Relaxed point defects in LiTlMgGeSe4 (I-4)

Each is one defect in a periodic cell, named by the atoms that it adds and removes. Nearby atoms may have rearranged, and its site needn't be the most stable one. Unless it was free, the lattice is the bulk crystal's, which may come from another functional.

Se in place of one Tl atom (Ge6Li6Mg6Se25Tl5, charge +2, atomic moments summing to 0.7 μB), relaxed in r2SCAN:
48
Lattice="-6.936 0 8.7317 -6.936 0 -8.7317 -3.468 -10.404 -4.3659" pbc="T T T"
Se -10.321 -7.035 -9.937
Se -8.279 -4.727 -9.526
Se -9.193 -8.275 -8.156
Tl -6.925 -3.431 -6.756
Tl -6.875 -10.312 -6.656
Ge -10.437 -6.938 -6.477
Se -11.91 -8.264 -5.273
Se -4.877 -8.277 -5.306
Se -8.954 -5.58 -5.329
Se -4.859 -1.437 -5.209
Mg -7.024 -0.255 -4.552
Li -10.476 -3.563 -4.354
Li -10.432 -10.323 -4.285
Mg -6.849 -6.951 -4.309
Mg -14.001 -6.886 -4.264
Li -3.471 -3.635 -4.3
Se -8.241 -2.349 -3.667
Se -8.332 -8.933 -3.495
Se -12.539 -4.895 -3.449
Se -15.422 -8.78 -3.081
Se -5.399 -5.131 -3.132
Tl -10.274 -0.13 -2.4
Ge -13.846 -3.384 -2.205
Ge -13.91 -10.348 -2.061
Tl -10.399 -6.901 -2.061
Ge -6.882 -3.557 -2.148
Se -5.573 -9.162 -0.866
Se -12.438 -1.99 -0.92
Se -5.568 -2.028 -0.925
Se -12.451 -9.046 -0.764
Se -8.367 -4.762 -0.77
Mg -3.442 -3.299 -0.209
Li -7.115 -7.038 -0.129
Li -13.706 -6.837 -0.121
Mg -10.437 -3.371 0.013
Se -4.696 -5.698 0.495
Se -2.101 -1.322 0.741
Se -11.709 -5.507 0.802
Se -9.028 -8.426 0.901
Se -9.111 -1.268 0.862
Tl -6.964 -3.474 1.938
Ge -10.375 -6.931 2.142
Ge -3.527 -0.031 2.088
Se -8.952 -5.522 3.383
Se -4.901 -1.424 3.406
Li -10.365 -10.243 4.356
Mg -6.919 -0.052 4.38
Se -8.359 -2.062 5.22

Se in place of one Ge atom (Ge5Li6Mg6Se25Tl6, charge +2), loosely relaxed in r2SCAN:
48
Lattice="-6.936 0 8.7317 -6.936 0 -8.7317 -3.468 -10.404 -4.3659" pbc="T T T"
Se -8.521 -4.804 -9.529
Li -6.984 -6.984 -8.738
Li -6.872 -0.017 -8.597
Se -8.787 -8.672 -7.542
Se -10.386 -6.991 -6.618
Tl -6.9 -3.46 -6.598
Se -4.897 -1.344 -5.359
Se -11.812 -8.315 -5.252
Se -4.8 -8.324 -5.286
Se -8.953 -5.607 -5.334
Mg -13.848 -6.843 -4.464
Mg -6.896 -7.025 -4.414
Li -10.506 -3.504 -4.411
Mg -6.908 -0.04 -4.355
Li -3.633 -3.451 -4.339
Se -15.015 -9.064 -3.696
Se -8.302 -2.133 -3.642
Se -8.271 -9.024 -3.531
Se -5.613 -4.959 -3.524
Se -12.562 -4.896 -3.366
Tl -3.371 -6.987 -2.394
Ge -6.959 -3.483 -2.26
Tl -10.388 -0.048 -2.31
Ge -6.914 -10.367 -2.156
Tl -10.33 -6.949 -2.158
Ge -13.956 -3.498 -2.094
Tl -3.287 -0.132 -2.09
Se -5.492 -2.07 -1.048
Se -12.423 -9.032 -0.908
Se -5.46 -8.989 -0.874
Se -8.36 -4.791 -0.904
Se -12.532 -2.073 -0.873
Mg -10.451 -3.483 -0.077
Mg -10.386 -10.308 0.046
Li -6.871 -6.771 0.035
Li -6.852 -0.078 -0.034
Mg -3.657 -3.444 0.151
Se -8.963 -8.288 0.834
Se -11.786 -5.553 0.802
Se -8.946 -1.533 0.891
Se -2.146 -1.422 0.897
Se -5.252 -5.094 1.481
Ge -10.383 -6.912 2.102
Ge -10.311 -0.025 2.151
Tl -7.122 -3.302 2.493
Se -9.025 -5.506 3.466
Se -4.921 -1.31 3.516
Se -8.294 -2.116 5.1

Se in place of one Ge atom (Ge5Li6Mg6Se25Tl6, charge +1, atomic moments summing to 0.7 μB), relaxed in r2SCAN:
48
Lattice="-6.936 0 8.7317 -6.936 0 -8.7317 -3.468 -10.404 -4.3659" pbc="T T T"
Se -8.473 -4.817 -9.531
Li -6.905 -0.038 -8.605
Se -8.795 -8.617 -7.705
Se -10.387 -6.981 -6.611
Tl -6.889 -3.5 -6.606
Se -4.897 -1.371 -5.389
Se -8.935 -5.595 -5.274
Se -11.83 -8.361 -5.243
Se -4.813 -8.31 -5.232
Mg -13.849 -6.856 -4.477
Mg -6.898 -7.005 -4.381
Li -10.497 -3.506 -4.418
Mg -6.895 -0.041 -4.374
Li -3.578 -3.43 -4.32
Se -15.121 -8.999 -3.647
Se -8.301 -2.116 -3.618
Se -8.266 -9.024 -3.504
Se -5.604 -4.928 -3.524
Se -12.55 -4.899 -3.385
Tl -3.369 -6.963 -2.368
Tl -10.378 -0.051 -2.279
Tl -10.35 -6.959 -2.174
Ge -6.971 -3.491 -2.244
Ge -6.91 -10.375 -2.121
Ge -13.952 -3.488 -2.12
Tl -3.318 -0.084 -2.039
Se -5.518 -2.096 -1.01
Se -12.439 -9.059 -0.921
Se -5.445 -8.995 -0.873
Se -8.377 -4.811 -0.897
Se -12.514 -2.095 -0.88
Li -13.898 -6.979 -0.045
Li -6.868 -6.807 0.026
Mg -10.446 -3.474 -0.05
Li -6.861 -0.067 -0.028
Mg -10.403 -10.339 0.069
Mg -3.611 -3.46 0.108
Se -11.771 -5.562 0.807
Se -9.015 -1.439 0.79
Se -8.992 -8.3 0.86
Se -2.143 -1.449 0.949
Se -5.145 -5.201 1.316
Ge -10.388 -6.917 2.149
Ge -10.359 -0.001 2.105
Tl -7.083 -3.271 2.382
Se -9.03 -5.523 3.49
Se -4.893 -1.299 3.572
Se -8.306 -2.073 5.189

Li in place of one Se atom (Ge6Li7Mg6Se23Tl6, charge +1), relaxed in r2SCAN:
48
Lattice="-6.936 0 8.7317 -6.936 0 -8.7317 -3.468 -10.404 -4.3659" pbc="T T T"
Se -8.328 -4.761 -9.376
Li -8.589 -8.724 -9
Ge -10.171 -7.246 -6.844
Tl -13.739 -10.292 -6.566
Tl -7.045 -10.272 -6.504
Tl -6.89 -3.772 -6.54
Se -8.99 -5.685 -5.331
Mg -7.627 -0.873 -5.316
Se -11.76 -8.254 -5.217
Se -4.878 -8.237 -5.228
Se -5.061 -1.024 -4.954
Mg -13.856 -6.952 -4.45
Mg -6.936 -6.898 -4.39
Li -10.476 -3.682 -4.345
Se -8.294 -9.005 -3.535
Se -5.569 -4.828 -3.543
Se -15.321 -8.819 -3.258
Se -12.621 -4.932 -3.264
Se -8.506 -2.241 -3.337
Tl -10.209 -6.944 -2.296
Ge -13.953 -10.349 -2.112
Ge -7.049 -10.326 -2.061
Ge -6.921 -3.509 -2.125
Tl -3.645 -6.666 -2.046
Ge -13.949 -3.37 -2.048
Li -13.121 -6.341 -1.03
Se -12.454 -2.006 -0.854
Se -5.532 -9.065 -0.753
Se -5.51 -2.098 -0.842
Se -12.64 -8.95 -0.708
Se -8.29 -4.84 -0.74
Mg -10.373 -3.387 -0.071
Li -7.062 -0.008 0.024
Mg -10.502 -10.359 0.115
Li -6.899 -6.911 0.177
Mg -3.497 -3.457 0.176
Se -9.067 -8.333 0.878
Se -4.767 -5.584 0.883
Se -11.679 -5.421 0.88
Se -9.099 -1.423 1.085
Se -2.068 -1.362 1.123
Tl -6.862 -3.517 2.073
Ge -10.376 -6.893 2.196
Se -8.962 -5.547 3.507
Se -4.98 -1.321 3.581
Li -10.354 -10.274 4.323
Li -10.415 -3.37 4.334
Se -8.432 -1.953 5.423

Li in place of one Ge atom (Ge5Li7Mg6Se24Tl6, charge -3), relaxed in r2SCAN:
48
Lattice="-6.936 0 8.7317 -6.936 0 -8.7317 -3.468 -10.404 -4.3659" pbc="T T T"
Se -8.308 -4.752 -9.479
Mg -10.266 -10.37 -8.777
Li -6.974 -7.057 -8.717
Se -9.039 -8.345 -8.015
Tl -7.061 -10.211 -6.714
Li -10.422 -6.907 -6.534
Tl -13.637 -10.263 -6.412
Tl -7.07 -3.62 -6.431
Se -4.913 -8.268 -5.224
Se -4.818 -1.485 -5.212
Se -8.94 -5.554 -5.058
Se -11.886 -8.268 -5.04
Li -10.525 -10.291 -4.325
Mg -13.934 -7.069 -4.294
Mg -6.907 -6.799 -4.318
Li -10.318 -3.528 -4.336
Se -8.206 -9.015 -3.578
Se -12.614 -4.886 -3.544
Se -8.252 -1.971 -3.546
Se -5.457 -4.828 -3.374
Se -15.368 -9.06 -3.35
Tl -10.359 -6.911 -2.579
Ge -13.877 -3.467 -2.169
Ge -6.938 -3.403 -2.201
Tl -3.425 -6.933 -1.785
Se -8.424 -4.772 -0.953
Se -12.401 -2.073 -0.969
Se -12.395 -9.085 -0.929
Se -5.586 -1.949 -0.919
Se -5.565 -9.113 -0.831
Mg -3.598 -3.45 -0.082
Li -6.908 -6.839 -0.007
Mg -10.46 -3.477 0.022
Li -0.052 -0.062 -0.005
Se -4.847 -5.493 0.65
Se -9.025 -8.409 0.903
Se -11.779 -5.555 0.878
Se -9.06 -1.48 0.901
Se -2.123 -1.488 0.896
Tl -6.785 -3.631 1.947
Ge -10.403 -6.975 2.172
Ge -10.411 -0.056 2.211
Ge -3.474 -0.034 2.169
Se -8.939 -5.617 3.42
Se -4.931 -1.413 3.423
Li -10.309 -3.52 4.36
Mg -6.921 -0.046 4.365
Se -8.324 -2.033 5.308

Li in place of one Ge atom (Ge5Li7Mg6Se24Tl6, charge -2, atomic moments summing to 0.7 μB), relaxed in r2SCAN:
48
Lattice="-6.936 0 8.7317 -6.936 0 -8.7317 -3.468 -10.404 -4.3659" pbc="T T T"
Se -8.312 -4.741 -9.492
Se -9 -8.393 -7.998
Tl -7.057 -10.218 -6.641
Li -10.415 -6.913 -6.551
Tl -13.623 -10.253 -6.357
Tl -7.1 -3.654 -6.362
Se -4.836 -1.511 -5.273
Se -4.911 -8.274 -5.24
Se -8.946 -5.578 -5.053
Se -11.882 -8.248 -5.044
Mg -6.796 0.001 -4.44
Li -10.522 -10.284 -4.313
Mg -13.951 -7.056 -4.304
Mg -6.888 -6.809 -4.307
Li -10.322 -3.528 -4.321
Se -8.202 -9.012 -3.579
Se -12.623 -4.884 -3.561
Se -8.247 -1.986 -3.55
Se -5.433 -4.849 -3.362
Se -15.388 -9.026 -3.343
Tl -10.366 -6.915 -2.56
Ge -13.887 -3.453 -2.198
Ge -6.931 -3.422 -2.201
Tl -3.413 -6.93 -1.575
Se -12.394 -9.093 -0.953
Se -8.431 -4.779 -0.958
Se -12.396 -2.057 -1.023
Se -5.594 -1.945 -0.928
Se -5.548 -9.111 -0.849
Mg -3.6 -3.427 -0.089
Li -13.881 -7.065 -0.014
Li -6.923 -6.836 -0.018
Mg -10.471 -3.473 0
Li -0.035 -0.058 -0.029
Se -4.867 -5.465 0.677
Se -9.021 -8.405 0.893
Se -11.794 -5.544 0.869
Se -9.067 -1.466 0.863
Se -2.101 -1.492 0.893
Tl -6.794 -3.622 2.001
Ge -10.408 -6.969 2.154
Ge -10.425 -0.05 2.188
Ge -3.467 -0.042 2.158
Se -8.953 -5.608 3.411
Se -4.92 -1.419 3.415
Li -10.311 -3.518 4.341
Mg -6.912 -0.038 4.351
Se -8.343 -2.01 5.291

Mg in place of one Se atom (Ge6Li6Mg7Se23Tl6, charge +2), relaxed in r2SCAN:
48
Lattice="-6.936 0 8.7317 -6.936 0 -8.7317 -3.468 -10.404 -4.3659" pbc="T T T"
Se -8.301 -4.793 -9.394
Mg -8.433 -8.858 -8.242
Ge -10.122 -7.226 -6.77
Tl -13.829 -10.272 -6.647
Tl -6.893 -3.74 -6.559
Mg -7.756 -0.879 -5.358
Se -11.695 -8.342 -5.303
Se -8.968 -5.665 -5.328
Se -4.855 -8.202 -5.179
Se -5.207 -0.849 -4.915
Mg -13.734 -6.938 -4.541
Mg -6.926 -6.874 -4.331
Li -10.476 -3.66 -4.32
Se -15.213 -8.895 -3.576
Se -5.538 -4.789 -3.578
Se -8.369 -8.954 -3.527
Se -12.579 -4.926 -3.289
Se -8.535 -2.227 -3.32
Tl -3.499 -6.781 -2.251
Ge -6.921 -3.514 -2.164
Ge -14.042 -10.272 -2.112
Ge -7.126 -10.307 -2.089
Tl -10.222 -6.921 -2.147
Ge -13.909 -3.389 -2.038
Tl -3.398 -0.052 -1.742
Li -13.11 -6.265 -1.045
Se -5.568 -9.045 -0.844
Se -8.268 -4.848 -0.751
Se -5.536 -2.15 -0.805
Se -12.427 -2.018 -0.837
Se -12.875 -8.853 -0.562
Mg -10.312 -3.349 -0.025
Mg -10.582 -10.381 0.115
Li -6.898 -6.959 0.134
Mg -3.499 -3.541 0.112
Li -7.102 -0.092 0.07
Se -9.151 -8.338 0.802
Se -4.699 -5.712 0.826
Se -11.669 -5.377 0.905
Se -2.169 -1.35 1.027
Se -9.099 -1.468 1.371
Tl -6.754 -3.578 2.035
Ge -10.375 -6.882 2.185
Se -8.899 -5.576 3.468
Se -5.026 -1.311 3.577
Li -10.313 -3.395 4.242
Li -10.345 -10.306 4.263
Se -8.445 -1.963 5.493

Mg in place of one Se atom (Ge6Li6Mg7Se23Tl6, charge +1, atomic moments summing to 0.4 μB), loosely relaxed in r2SCAN:
48
Lattice="-6.936 0 8.7317 -6.936 0 -8.7317 -3.468 -10.404 -4.3659" pbc="T T T"
Se -8.301 -4.777 -9.41
Mg -8.299 -8.973 -8.036
Ge -10.138 -7.201 -6.821
Tl -13.829 -10.277 -6.595
Tl -6.875 -3.731 -6.498
Tl -6.928 -10.385 -6.008
Se -11.711 -8.304 -5.287
Se -8.989 -5.645 -5.314
Mg -7.72 -0.83 -5.3
Se -4.838 -8.21 -5.15
Se -5.155 -0.868 -4.976
Mg -13.766 -6.945 -4.517
Mg -6.943 -6.886 -4.386
Li -10.49 -3.635 -4.346
Se -15.269 -8.92 -3.651
Se -8.33 -9.006 -3.581
Se -5.536 -4.826 -3.548
Se -12.575 -4.942 -3.29
Se -8.527 -2.234 -3.334
Tl -10.239 -6.976 -2.266
Ge -14.052 -10.26 -2.19
Tl -3.506 -6.811 -2.198
Ge -6.922 -3.513 -2.158
Ge -7.098 -10.31 -2.058
Ge -13.917 -3.387 -2.068
Li -13.107 -6.271 -1.024
Se -5.572 -9.016 -0.793
Se -8.305 -4.865 -0.793
Se -5.53 -2.112 -0.836
Se -12.428 -2.042 -0.84
Se -12.833 -8.859 -0.678
Mg -10.327 -3.38 -0.017
Li -7.092 -0.062 0.004
Mg -10.599 -10.355 0.087
Li -6.904 -6.917 0.13
Mg -3.486 -3.492 0.104
Se -9.135 -8.347 0.829
Se -4.745 -5.619 0.812
Se -11.684 -5.403 0.912
Se -2.103 -1.406 1.172
Se -9.101 -1.447 1.275
Tl -6.776 -3.557 2.066
Ge -10.373 -6.892 2.198
Se -8.899 -5.556 3.462
Se -5.037 -1.298 3.592
Li -10.396 -10.371 4.257
Li -10.321 -3.407 4.284
Se -8.435 -1.962 5.456

Mg in place of one Li atom (Ge6Li5Mg7Se24Tl6, charge +1), relaxed in r2SCAN:
48
Lattice="-6.936 0 8.7317 -6.936 0 -8.7317 -3.468 -10.404 -4.3659" pbc="T T T"
Se -8.34 -4.78 -9.546
Li -6.953 -6.953 -8.731
Se -9.071 -8.347 -7.866
Tl -6.972 -10.4 -6.623
Ge -10.423 -6.936 -6.545
Tl -6.906 -3.542 -6.501
Se -4.864 -8.324 -5.253
Se -11.835 -8.278 -5.206
Se -9 -5.589 -5.238
Se -4.905 -1.366 -5.223
Mg -13.889 -6.917 -4.386
Li -10.413 -3.49 -4.353
Li -3.481 -3.486 -4.361
Mg -6.954 -0.002 -4.351
Mg -6.953 -6.945 -4.332
Se -15.285 -9.018 -3.492
Se -8.289 -9.019 -3.536
Se -12.526 -4.88 -3.462
Se -5.576 -4.912 -3.48
Se -8.282 -2.095 -3.535
Ge -6.933 -10.372 -2.176
Tl -10.365 -6.925 -2.21
Ge -13.912 -3.458 -2.203
Ge -6.942 -3.488 -2.179
Tl -10.297 -0.004 -2.238
Tl -3.43 -6.867 -2.117
Se -12.479 -9.036 -0.926
Se -5.504 -9.015 -0.9
Se -12.481 -2.053 -0.916
Se -5.527 -2.099 -0.895
Se -8.364 -4.815 -0.844
Li -6.942 -6.935 0.019
Mg -10.423 -3.472 0.032
Mg -3.48 -3.449 -0.019
Li -6.953 -0.01 0.011
Se -4.821 -5.523 0.847
Se -9.029 -8.4 0.883
Se -11.766 -5.559 0.852
Se -9.07 -1.423 0.861
Se -2.057 -1.396 0.901
Tl -6.896 -3.462 2.142
Ge -10.37 -6.949 2.152
Ge -10.421 -0.034 2.188
Se -8.988 -5.575 3.46
Se -4.863 -1.35 3.485
Mg -10.413 -10.401 4.349
Mg -6.95 0 4.304
Se -8.314 -2.048 5.208

Mg in place of one Tl atom (Ge6Li6Mg7Se24Tl5, charge +1), relaxed in r2SCAN:
48
Lattice="-6.936 0 8.7317 -6.936 0 -8.7317 -3.468 -10.404 -4.3659" pbc="T T T"
Mg -10.398 -6.98 -10.073
Se -8.516 -4.878 -9.724
Se -9.132 -8.273 -7.996
Tl -6.841 -10.373 -6.704
Tl -6.918 -3.429 -6.638
Ge -10.433 -6.937 -6.508
Se -11.887 -8.312 -5.273
Se -4.896 -8.271 -5.312
Se -8.985 -5.577 -5.26
Se -4.878 -1.403 -5.205
Mg -13.982 -6.963 -4.365
Mg -6.892 -6.921 -4.368
Li -10.421 -10.353 -4.308
Li -3.475 -3.637 -4.306
Li -10.434 -3.532 -4.34
Mg -6.924 -0.105 -4.337
Se -8.165 -2.283 -3.604
Se -8.274 -8.941 -3.492
Se -12.543 -4.961 -3.532
Se -15.485 -8.729 -3.147
Se -5.384 -5.177 -3.148
Tl -10.324 -0.131 -2.369
Ge -6.868 -10.353 -2.254
Ge -13.942 -3.533 -2.306
Ge -13.984 -10.307 -2.115
Tl -10.35 -6.896 -2.096
Ge -6.843 -3.576 -2.109
Se -12.553 -2.143 -0.983
Se -5.385 -9.008 -0.918
Se -5.515 -2.047 -0.907
Se -12.461 -9.043 -0.842
Se -8.348 -4.756 -0.728
Li -13.849 -6.882 -0.053
Li -6.992 -6.965 0.041
Mg -10.467 -3.394 -0.005
Mg -3.463 -3.359 -0.008
Se -4.749 -5.577 0.719
Se -9.04 -8.411 0.848
Se -11.75 -5.522 0.769
Se -2.031 -1.345 0.801
Se -9.224 -1.222 0.768
Ge -10.409 -6.945 2.103
Tl -6.968 -3.408 2.051
Se -8.969 -5.559 3.337
Se -4.78 -1.332 3.448
Li -10.347 -10.29 4.318
Mg -6.911 -0.04 4.309
Se -8.313 -2.111 5.084

Mg in place of one Ge atom (Ge5Li6Mg7Se24Tl6, charge -2), relaxed in r2SCAN:
48
Lattice="-6.936 0 8.7317 -6.936 0 -8.7317 -3.468 -10.404 -4.3659" pbc="T T T"
Se -8.326 -4.762 -9.506
Mg -10.293 -10.389 -8.784
Se -9 -8.365 -8.038
Tl -6.998 -10.269 -6.671
Mg -10.416 -6.912 -6.538
Tl -7.021 -3.572 -6.483
Tl -13.696 -10.314 -6.449
Se -4.905 -8.27 -5.217
Se -4.827 -1.468 -5.216
Se -11.886 -8.303 -5.023
Se -8.939 -5.522 -5.042
Li -10.492 -10.338 -4.302
Mg -13.937 -7.041 -4.296
Mg -6.902 -6.825 -4.313
Li -10.354 -3.49 -4.307
Se -8.223 -9.005 -3.556
Se -12.591 -4.896 -3.518
Se -8.257 -1.986 -3.541
Se -15.34 -9.058 -3.383
Se -5.48 -4.838 -3.389
Tl -10.36 -6.922 -2.451
Ge -13.881 -3.464 -2.175
Ge -6.94 -3.412 -2.196
Tl -3.425 -6.933 -1.905
Se -12.401 -9.084 -0.93
Se -8.416 -4.773 -0.933
Se -12.425 -2.081 -0.945
Se -5.579 -1.97 -0.913
Se -5.55 -9.096 -0.847
Mg -3.577 -3.436 -0.08
Li -13.875 -7.023 -0.019
Li -6.945 -6.87 -0.028
Mg -10.461 -3.478 0.018
Li -0.046 -0.045 0
Se -4.875 -5.487 0.641
Se -9.03 -8.396 0.896
Se -11.775 -5.559 0.87
Se -9.064 -1.473 0.883
Se -2.121 -1.47 0.887
Tl -6.826 -3.579 2.015
Ge -10.403 -6.97 2.177
Ge -10.408 -0.055 2.203
Ge -3.471 -0.029 2.174
Se -8.95 -5.607 3.433
Se -4.916 -1.397 3.448
Li -10.333 -3.517 4.365
Mg -6.92 -0.034 4.366
Se -8.313 -2.048 5.27

Mg in place of one Ge atom (Ge5Li6Mg7Se24Tl6, charge -1, atomic moments summing to 0.7 μB), relaxed in r2SCAN:
48
Lattice="-6.936 0 8.7317 -6.936 0 -8.7317 -3.468 -10.404 -4.3659" pbc="T T T"
Se -8.329 -4.756 -9.52
Se -8.976 -8.392 -8.022
Tl -7.004 -10.268 -6.606
Mg -10.413 -6.916 -6.54
Tl -13.678 -10.311 -6.389
Tl -7.044 -3.597 -6.404
Se -4.839 -1.485 -5.26
Se -4.901 -8.275 -5.237
Se -11.888 -8.294 -5.023
Se -8.939 -5.536 -5.035
Mg -6.822 -0.003 -4.443
Li -10.493 -10.335 -4.286
Mg -13.956 -7.031 -4.305
Mg -6.883 -6.832 -4.307
Li -10.354 -3.487 -4.294
Se -8.219 -9.001 -3.559
Se -12.599 -4.898 -3.533
Se -8.252 -1.992 -3.547
Se -15.367 -9.028 -3.374
Se -5.453 -4.852 -3.378
Tl -10.361 -6.922 -2.41
Ge -13.89 -3.455 -2.204
Ge -6.932 -3.422 -2.201
Tl -3.418 -6.933 -1.731
Se -12.4 -9.092 -0.953
Se -12.42 -2.069 -0.994
Se -5.539 -9.095 -0.862
Se -8.416 -4.774 -0.937
Se -5.582 -1.964 -0.924
Mg -3.577 -3.419 -0.09
Li -13.851 -7.034 -0.046
Li -6.958 -6.866 -0.038
Mg -10.471 -3.477 -0.004
Li -0.034 -0.044 -0.028
Se -4.886 -5.468 0.659
Se -9.023 -8.397 0.887
Se -11.792 -5.547 0.862
Se -9.073 -1.468 0.858
Se -2.099 -1.476 0.882
Tl -6.83 -3.587 2.061
Ge -10.407 -6.966 2.154
Ge -10.422 -0.048 2.181
Ge -3.463 -0.035 2.158
Se -8.963 -5.601 3.418
Se -4.909 -1.406 3.428
Li -10.331 -3.517 4.343
Mg -6.914 -0.031 4.351
Se -8.333 -2.026 5.259

Tl in place of one Se atom (Ge6Li6Mg6Se23Tl7, charge +1), relaxed in r2SCAN:
48
Lattice="-6.936 0 8.7317 -6.936 0 -8.7317 -3.468 -10.404 -4.3659" pbc="T T T"
Se -8.369 -4.84 -9.461
Tl -8.956 -8.354 -8.884
Tl -7.128 -10.257 -6.603
Tl -6.834 -3.8 -6.619
Tl -13.778 -10.268 -6.377
Ge -10.196 -7.173 -6.416
Mg -7.618 -0.897 -5.292
Se -4.955 -8.234 -5.24
Se -5.039 -1.177 -5.09
Se -9.019 -5.517 -5.047
Se -11.801 -8.267 -4.918
Mg -13.913 -6.941 -4.4
Mg -6.94 -6.816 -4.299
Li -10.453 -3.481 -4.172
Se -15.332 -9.008 -3.56
Se -8.246 -9.001 -3.56
Se -5.532 -4.717 -3.595
Se -12.629 -4.919 -3.291
Se -8.418 -2.088 -3.177
Tl -3.598 -6.715 -2.437
Tl -10.201 -6.957 -2.292
Ge -13.978 -10.388 -2.204
Ge -7.022 -10.332 -2.072
Ge -6.855 -3.479 -2.083
Ge -13.956 -3.398 -2.051
Li -13.083 -6.354 -1.063
Se -12.61 -8.988 -0.851
Se -5.491 -9.067 -0.776
Se -8.208 -4.887 -0.76
Se -12.46 -2.098 -0.792
Se -5.418 -2.139 -0.757
Mg -10.302 -3.449 -0.085
Mg -10.509 -10.372 0.039
Li -7.024 -0.071 0.105
Li -6.848 -6.963 0.195
Mg -3.469 -3.563 0.26
Se -11.639 -5.475 0.827
Se -9.059 -8.4 0.921
Se -4.728 -5.682 1.005
Se -9.069 -1.494 1.085
Se -2.047 -1.422 1.174
Tl -6.791 -3.578 2.09
Ge -10.394 -6.948 2.185
Se -8.999 -5.561 3.495
Se -4.982 -1.321 3.547
Li -10.479 -10.393 4.229
Li -10.345 -3.32 4.272
Se -8.417 -1.917 5.465

Tl in place of one Se atom (Ge6Li6Mg6Se23Tl7, charge +3), relaxed in r2SCAN:
48
Lattice="-6.936 0 8.7317 -6.936 0 -8.7317 -3.468 -10.404 -4.3659" pbc="T T T"
Se -12.36 -9.088 -9.461
Se -8.38 -4.826 -9.496
Tl -9.105 -8.36 -8.915
Tl -6.691 -3.675 -6.811
Tl -7.003 -10.293 -6.667
Ge -10.737 -6.558 -6.054
Mg -7.604 -0.969 -5.272
Se -4.882 -8.279 -5.222
Se -8.894 -5.516 -5.244
Se -11.802 -8.323 -5.089
Se -5 -1.207 -5.04
Li -3.501 -3.366 -4.39
Mg -13.97 -6.979 -4.348
Mg -6.917 -6.988 -4.292
Li -10.538 -3.546 -4.173
Se -5.664 -4.782 -3.698
Se -8.292 -9 -3.431
Se -15.323 -8.959 -3.327
Se -12.585 -5.037 -3.264
Se -8.5 -2.246 -3.242
Tl -3.631 -6.613 -2.545
Tl -10.357 -0.001 -2.187
Ge -6.883 -3.532 -2.108
Ge -13.938 -3.442 -2.117
Ge -6.971 -10.336 -2.035
Tl -10.147 -6.97 -1.973
Li -13.141 -6.423 -1.005
Se -12.444 -2.12 -0.868
Se -5.404 -2.139 -0.896
Se -12.561 -9.022 -0.774
Se -8.151 -4.873 -0.652
Mg -10.273 -3.431 -0.122
Mg -10.452 -10.393 0.078
Li -6.839 -0.146 0.125
Li -6.907 -7.061 0.178
Mg -3.398 -3.402 0.167
Se -11.601 -5.486 0.785
Se -9.048 -8.378 0.924
Se -4.81 -5.544 0.923
Se -9.064 -1.382 0.943
Se -2.003 -1.363 1.143
Ge -10.387 -6.933 2.2
Tl -6.959 -3.41 2.19
Ge -10.448 -0.013 2.249
Se -9.005 -5.554 3.523
Se -4.892 -1.324 3.631
Li -10.375 -10.38 4.274
Se -8.365 -2.011 5.325

Tl in place of one Se atom (Ge6Li6Mg6Se23Tl7, charge -1), relaxed in r2SCAN:
48
Lattice="-6.936 0 8.7317 -6.936 0 -8.7317 -3.468 -10.404 -4.3659" pbc="T T T"
Se -8.388 -4.773 -9.302
Se -11.772 -8.954 -8.995
Tl -8.877 -8.403 -8.624
Tl -7.033 -10.282 -6.6
Tl -13.634 -10.247 -6.577
Tl -6.897 -3.723 -6.614
Ge -10.286 -7.005 -6.506
Se -4.914 -8.251 -5.214
Mg -7.553 -0.861 -5.249
Se -9.084 -5.39 -5.089
Se -4.927 -1.297 -5.124
Se -11.902 -8.156 -5.025
Mg -7.066 -6.876 -4.482
Li -10.554 -10.377 -4.442
Mg -14.002 -6.96 -4.33
Li -3.491 -3.447 -4.346
Li -10.611 -3.494 -4.2
Se -8.356 -9.064 -4.051
Se -5.602 -4.868 -3.573
Se -15.354 -9.003 -3.419
Se -8.457 -2.244 -3.258
Se -12.655 -5.049 -3.142
Tl -10.112 -7.115 -2.48
Tl -3.616 -6.707 -2.215
Ge -6.891 -3.552 -2.087
Ge -13.954 -3.448 -1.97
Ge -7.076 -9.98 -1.94
Se -12.363 -9.119 -0.975
Li -13.069 -6.536 -0.954
Se -12.419 -2.086 -0.827
Se -5.483 -2.103 -0.843
Se -8.23 -4.955 -0.747
Mg -10.327 -3.51 -0.102
Li -0.049 -0.019 -0.027
Li -6.679 -7.009 0.232
Mg -3.451 -3.308 0.368
Se -9.049 -8.42 0.88
Se -11.675 -5.503 0.878
Se -9.092 -1.461 0.883
Se -4.786 -5.414 1.011
Se -2.019 -1.24 1.263
Ge -10.377 -6.983 2.184
Tl -6.905 -3.46 2.171
Ge -10.446 -0.026 2.163
Se -9.008 -5.562 3.481
Se -4.973 -1.439 3.51
Mg -6.948 -0.147 4.443
Se -8.437 -2.047 5.49
